Relaxed crystal structures

Mg2P3Br (C2/c), relaxed in r2SCAN:
{"group": "C2/c", "cell": {"a": 8.004, "b": 9.003, "c": 7.717, "beta": 100.13}, "sites": [["Mg", "8f", 0.229, 0.8462, 0.2603], ["P", "8f", 0.1154, 0.0428, 0.4568], ["P", "4e", 0, 0.1984, 0.25], ["Br", "4e", 0, 0.6359, 0.25]]}

NaSi2P3 (C2/c), relaxed in r2SCAN:
{"group": "C2/c", "cell": {"a": 10.105, "b": 10.106, "c": 19.624, "beta": 97.43}, "sites": [["Na", "8f", 0.9203, 0.1866, 0.429], ["Na", "8f", 0.6703, 0.9362, 0.429], ["Si", "4e", 0, 0.0609, 0.25], ["Si", "4e", 0, 0.5639, 0.25], ["Si", "8f", 0.2485, 0.8124, 0.2501], ["Si", "8f", 0.0336, 0.8125, 0.3842], ["Si", "8f", 0.2836, 0.0625, 0.3839], ["P", "8f", 0.8855, 0.9448, 0.3216], ["P", "8f", 0.1504, 0.6799, 0.3218], ["P", "8f", 0.1356, 0.1946, 0.3207], ["P", "8f", 0.4, 0.9303, 0.3209], ["P", "8f", 0.1752, 0.938, 0.4509], ["P", "8f", 0.9249, 0.6876, 0.451]]}

Na2P3H (P-1), relaxed in r2SCAN:
{"group": "P-1", "cell": {"a": 8.548, "b": 5.981, "c": 4.942, "alpha": 77.84, "beta": 99.28, "gamma": 88.48}, "sites": [["Na", "2i", 0.632, 0.1264, 0.2698], ["Na", "2i", 0.0571, 0.759, 0.2078], ["P", "2i", 0.7164, 0.8674, 0.8793], ["P", "2i", 0.8446, 0.7177, 0.6153], ["P", "2i", 0.6872, 0.604, 0.2625], ["H", "2i", 0.536, 0.6822, 0.308]]}

Si2P3H (Cc), relaxed in r2SCAN:
{"group": "Cc", "cell": {"a": 11.19, "b": 6.41, "c": 6.967, "beta": 121.53}, "sites": [["Si", "4a", 0.3333, 0.0758, 0], ["Si", "4a", 0.6661, 0.0829, 0.0089], ["P", "4a", 0.1289, 0.0829, 0.3959], ["P", "4a", 0.4611, 0.0885, 0.3814], ["P", "4a", 0.7955, 0.0824, 0.3913], ["H", "4a", 0.0862, 0.1202, 0.1682]]}

Si2P3H (Cmc21), relaxed in r2SCAN:
{"group": "Cmc2_1", "cell": {"a": 11.143, "b": 6.495, "c": 5.986}, "sites": [["Si", "8b", 0.1687, 0.8397, 0], ["P", "8b", 0.1675, 0.8321, 0.3787], ["P", "4a", 0, 0.3323, 0.4097], ["H", "4a", 0, 0.2815, 0.1793]]}

LiP3H2 (Cc), relaxed in r2SCAN:
{"group": "Cc", "cell": {"a": 10.565, "b": 5.277, "c": 7.813, "beta": 113.53}, "sites": [["Li", "4a", 0.178, 0.7184, 0.873], ["P", "4a", 0.1126, 0.0536, 0.609], ["P", "4a", 0.0221, 0.319, 0.7413], ["P", "4a", 0.9213, 0.0924, 0.8912], ["H", "4a", 0.8993, 0.4004, 0.5922], ["H", "4a", 0.8824, 0.8835, 0.7643]]}

NaP3H2 (Cc), relaxed in r2SCAN:
{"group": "Cc", "cell": {"a": 11.703, "b": 5.899, "c": 8.015, "beta": 119.77}, "sites": [["Na", "4a", 0.183, 0.6904, 0.88], ["P", "4a", 0.1038, 0.0725, 0.615], ["P", "4a", 0.0154, 0.2815, 0.7432], ["P", "4a", 0.9242, 0.0659, 0.8728], ["H", "4a", 0.8953, 0.3567, 0.5834], ["H", "4a", 0.8851, 0.8831, 0.7379]]}

LiP3H2 (Pna21), relaxed in r2SCAN:
{"group": "Pna2_1", "cell": {"a": 7.829, "b": 5.257, "c": 9.813}, "sites": [["Li", "4a", 0.1267, 0.9688, 0.178], ["P", "4a", 0.8979, 0.3002, 0.1134], ["P", "4a", 0.0788, 0.5683, 0.0265], ["P", "4a", 0.2834, 0.3458, 0.9243], ["H", "4a", 0.9955, 0.6546, 0.9065], ["H", "4a", 0.1787, 0.1351, 0.886]]}

LiP3H2 (Pc), relaxed in r2SCAN:
{"group": "Pc", "cell": {"a": 5.612, "b": 5.072, "c": 8.001, "beta": 114.99}, "sites": [["Li", "2a", 0.37, 0.7216, 0.327], ["P", "2a", 0.2205, 0.0304, 0.5238], ["P", "2a", 0.0693, 0.316, 0.3019], ["P", "2a", 0.8563, 0.1105, 0.0348], ["H", "2a", 0.8467, 0.4256, 0.3177], ["H", "2a", 0.784, 0.8805, 0.1047]]}

LiP3H2 (Cc), relaxed in r2SCAN:
{"group": "Cc", "cell": {"a": 19.981, "b": 5.157, "c": 7.923, "beta": 91.72}, "sites": [["Li", "4a", 0.0926, 0.723, 0.225], ["Li", "4a", 0.3433, 0.7198, 0.9602], ["P", "4a", 0.0551, 0.0438, 0.4587], ["P", "4a", 0.0152, 0.319, 0.2743], ["P", "4a", 0.9625, 0.0954, 0.0703], ["P", "4a", 0.3103, 0.0403, 0.1923], ["P", "4a", 0.2682, 0.3177, 1.0125], ["P", "4a", 0.2174, 0.1069, 0.8011], ["H", "4a", 0.9575, 0.421, 0.3514], ["H", "4a", 0.945, 0.8783, 0.1719], ["H", "4a", 0.2094, 0.4081, 0.0901], ["H", "4a", 0.1983, 0.8838, 0.8942]]}

LiP3H2 (P6122), relaxed in r2SCAN:
{"group": "P6_122", "cell": {"a": 5.684, "c": 22.594}, "sites": [["Li", "6b", 0.2451, 0.4902, 0.25], ["P", "6a", 0.1431, 0, 0], ["P", "12c", 0.7414, 0.7724, 0.2836], ["H", "12c", 0.7405, 0.5742, 0.3221]]}

LiP3H2 (P6122), relaxed in HSEsol:
{"group": "P6_122", "cell": {"a": 5.625, "c": 22.235}, "sites": [["Li", "6b", 0.2413, 0.4826, 0.25], ["P", "6a", 0.1363, 0, 0], ["P", "12c", 0.7371, 0.7609, 0.2842], ["H", "12c", 0.7388, 0.5622, 0.3237]]}

LiP3H2 (Cc), relaxed in HSEsol:
{"group": "Cc", "cell": {"a": 30.224, "b": 5.068, "c": 7.816, "beta": 99.43}, "sites": [["Li", "4a", 0.0613, 0.7198, 0.259], ["Li", "4a", 0.2309, 0.7209, 0.0773], ["Li", "4a", 0.3964, 0.7181, 0.9022], ["P", "4a", 0.0365, 0.042, 0.4805], ["P", "4a", 0.0093, 0.3224, 0.2821], ["P", "4a", 0.9745, 0.0939, 0.0602], ["P", "4a", 0.2055, 0.0275, 0.3028], ["P", "4a", 0.18, 0.318, 0.1094], ["P", "4a", 0.1433, 0.112, 0.8815], ["P", "4a", 0.3743, 0.0362, 0.125], ["P", "4a", 0.3462, 0.3201, 0.9309], ["P", "4a", 0.312, 0.1066, 0.7021], ["H", "4a", 0.9709, 0.4263, 0.3425], ["H", "4a", 0.9633, 0.8724, 0.1582], ["H", "4a", 0.1426, 0.4303, 0.173], ["H", "4a", 0.1314, 0.8839, 0.9707], ["H", "4a", 0.3073, 0.4156, 0.992], ["H", "4a", 0.2998, 0.8786, 0.791]]}

LiP3H2 (Cc), relaxed in r2SCAN:
{"group": "Cc", "cell": {"a": 30.597, "b": 5.13, "c": 7.952, "beta": 99.98}, "sites": [["Li", "4a", 0.0613, 0.7217, 0.259], ["Li", "4a", 0.2307, 0.7231, 0.0755], ["Li", "4a", 0.3965, 0.7189, 0.9012], ["P", "4a", 0.0366, 0.044, 0.4791], ["P", "4a", 0.01, 0.3191, 0.2801], ["P", "4a", 0.9753, 0.0944, 0.0571], ["P", "4a", 0.2057, 0.0304, 0.2996], ["P", "4a", 0.1803, 0.3152, 0.1058], ["P", "4a", 0.1442, 0.1115, 0.8772], ["P", "4a", 0.3745, 0.0395, 0.1221], ["P", "4a", 0.3466, 0.3174, 0.927], ["P", "4a", 0.3129, 0.1068, 0.6975], ["H", "4a", 0.9717, 0.4212, 0.3355], ["H", "4a", 0.9638, 0.8753, 0.1513], ["H", "4a", 0.1428, 0.4233, 0.1638], ["H", "4a", 0.132, 0.8855, 0.9623], ["H", "4a", 0.3076, 0.4092, 0.9826], ["H", "4a", 0.3003, 0.8813, 0.7821]]}

LiP3H2 (P21/c), relaxed in r2SCAN:
{"group": "P2_1/c", "cell": {"a": 5.647, "b": 10.237, "c": 8.033, "beta": 114.71}, "sites": [["Li", "4e", 0.3144, 0.1171, 0.7577], ["P", "4e", 0.1485, 0.2574, 0.9583], ["P", "4e", 0.9438, 0.4058, 0.753], ["P", "4e", 0.7919, 0.3135, 0.4756], ["H", "4e", 0.164, 0.4644, 0.7405], ["H", "4e", 0.7097, 0.1988, 0.5367]]}
